Relaxed structures: Fm-3m LaS(100) on Fm-3m ZrN(100)

5 cells of LaS(100) on 8 of ZrN(100), with [031] along [001]; the film is strained by −1.2% and −1.2% in the plane and +0.6% along its normal. The learned potential PET-MAD placed the film on the substrate, for up to three pairs of terminations. DFT then relaxed up to 6 Å on each side of the interface, with the rest of the substrate held and the rest of the film rigid, and the same atoms of each slab alone.

The interface (20 La, 48 N, 20 S and 48 Zr atoms), relaxed in r2SCAN+rVV10:
136
Lattice="6.4773 6.4773 0 -6.4773 6.4773 0 0 0 38.4" pbc="T T F"
N -3.234 3.24 7.502
N 0.004 3.24 7.502
N -6.473 6.478 7.502
N -3.234 6.478 7.502
N 0.004 6.478 7.502
N 3.243 6.478 7.502
N -3.234 9.717 7.502
N 0.004 9.717 7.502
Zr -1.618 1.62 7.705
Zr 1.621 1.62 7.705
Zr -4.856 4.858 7.705
Zr -1.618 4.858 7.705
Zr 1.621 4.858 7.705
Zr 4.86 4.858 7.705
Zr -1.618 8.097 7.705
Zr 1.621 8.097 7.705
N -1.617 1.619 9.857
Zr -0.001 3.237 9.89
Zr 3.238 3.237 9.89
N -4.856 4.857 9.857
N -1.617 4.857 9.857
N 1.621 4.857 9.857
Zr -3.239 6.476 9.89
Zr 0 6.476 9.89
Zr 3.238 6.476 9.89
Zr 6.477 6.476 9.89
N -4.856 8.096 9.857
N -1.617 8.096 9.857
N 1.621 8.096 9.857
Zr -0.001 9.715 9.89
Zr 3.238 9.715 9.89
N -1.617 11.335 9.857
N 0 0 12.166
Zr -1.619 1.619 12.166
Zr 1.619 1.619 12.166
N -3.239 3.239 12.166
N 0 3.239 12.166
N 3.239 3.239 12.166
Zr -4.858 4.858 12.166
Zr -1.619 4.858 12.166
Zr 1.619 4.858 12.166
Zr 4.858 4.858 12.166
N -3.239 6.477 12.166
N 0 6.477 12.166
N 3.239 6.477 12.166
Zr -1.619 8.097 12.166
Zr 1.619 8.097 12.166
N 0 9.716 12.166
Zr 0 0 14.456
N -1.619 1.619 14.456
N 1.619 1.619 14.456
Zr -3.239 3.239 14.456
Zr 0 3.239 14.456
Zr 3.239 3.239 14.456
N -4.858 4.858 14.456
N -1.619 4.858 14.456
N 1.619 4.858 14.456
N 4.858 4.858 14.456
Zr -3.239 6.477 14.456
Zr 0 6.477 14.456
Zr 3.239 6.477 14.456
N -1.619 8.097 14.456
N 1.619 8.097 14.456
Zr 0 9.716 14.456
Zr -1.653 4.913 16.723
Zr 1.619 4.859 16.718
Zr -4.803 8.131 16.723
Zr 1.563 8.062 16.724
Zr 4.858 8.095 16.659
Zr -1.586 11.28 16.724
Zr 1.618 11.335 16.718
N 0.007 0.009 16.754
N -0.009 3.245 16.754
N 3.244 3.258 16.826
N -3.258 6.483 16.826
N -0.007 6.458 16.826
N 3.248 6.47 16.754
Zr -1.619 8.097 16.82
N 0.019 9.71 16.827
N 3.232 9.707 16.754
Zr 0.015 0.078 18.897
N -1.619 1.619 18.888
Zr -0.079 3.253 18.896
Zr 3.317 6.463 18.898
Zr 3.225 9.637 18.896
N -4.857 4.857 18.99
N 1.618 4.858 18.99
N 1.586 1.712 19.053
Zr 3.253 3.306 19.097
N -1.712 4.825 19.052
Zr -0.018 6.409 19.097
Zr -3.307 6.493 19.095
N 1.651 8.005 19.055
Zr 0.067 9.7 19.099
N -1.528 11.367 19.055
N -1.62 8.097 19.178
S 3.404 4.187 21.859
S -0.183 5.53 21.859
S -4.197 6.654 21.858
La 2.207 7.017 21.95
La -1.627 8.096 21.883
S 0.938 9.544 21.86
La 1.013 2.704 21.955
La -2.713 4.264 21.954
S 4.848 8.1 21.982
La -0.548 11.935 21.952
La 3.552 4.2 24.828
La -0.334 5.519 24.827
La -4.209 6.803 24.828
La 0.95 9.394 24.828
S 0.954 2.927 24.865
S -2.936 4.205 24.864
S 2.264 6.792 24.863
S -1.63 8.098 24.86
La 4.847 8.098 24.854
S -0.324 11.992 24.864
La 0.962 2.917 27.801
La -2.925 4.212 27.801
S 3.551 4.212 27.794
S -0.335 5.507 27.794
S -4.222 6.803 27.794
La 2.257 6.803 27.801
La -1.629 8.099 27.801
S 4.847 8.098 27.794
S 0.96 9.394 27.794
La -0.334 11.985 27.801
La 3.552 4.213 30.614
La -0.334 5.509 30.614
La -4.22 6.804 30.614
La 4.848 8.1 30.614
La 0.961 9.395 30.614
S 0.962 2.917 30.866
S -2.924 4.213 30.866
S 2.258 6.803 30.866
S -1.628 8.099 30.866
S -0.333 11.985 30.866

The strained slab of Fm-3m LaS(100) alone (20 La and 20 S atoms), relaxed in r2SCAN+rVV10:
40
Lattice="6.4773 6.4773 0 -6.4773 6.4773 0 0 0 22.4" pbc="T T F"
S 3.556 4.21 6.633
S -0.33 5.506 6.634
S -4.216 6.801 6.634
S 4.852 8.097 6.634
S 0.966 9.392 6.633
La 0.965 2.915 6.895
La -2.921 4.211 6.895
La 2.261 6.801 6.895
La -1.625 8.097 6.895
La -0.33 11.983 6.895
S 0.965 2.914 9.744
S -2.921 4.21 9.744
La 3.556 4.21 9.663
La -0.33 5.505 9.663
La -4.217 6.801 9.663
S 2.261 6.801 9.744
S -1.626 8.096 9.744
La 4.851 8.096 9.663
La 0.965 9.392 9.663
S -0.33 11.983 9.744
La 0.966 2.913 12.666
La -2.921 4.208 12.666
S 3.555 4.208 12.658
S -0.331 5.503 12.658
S -4.218 6.799 12.658
La 2.261 6.799 12.666
La -1.625 8.095 12.666
S 4.851 8.094 12.658
S 0.964 9.39 12.658
La -0.33 11.981 12.666
La 3.556 4.209 15.479
La -0.33 5.505 15.479
La -4.216 6.8 15.479
La 4.852 8.096 15.479
La 0.966 9.391 15.479
S 0.966 2.913 15.731
S -2.92 4.209 15.731
S 2.262 6.8 15.731
S -1.624 8.095 15.731
S -0.329 11.981 15.731
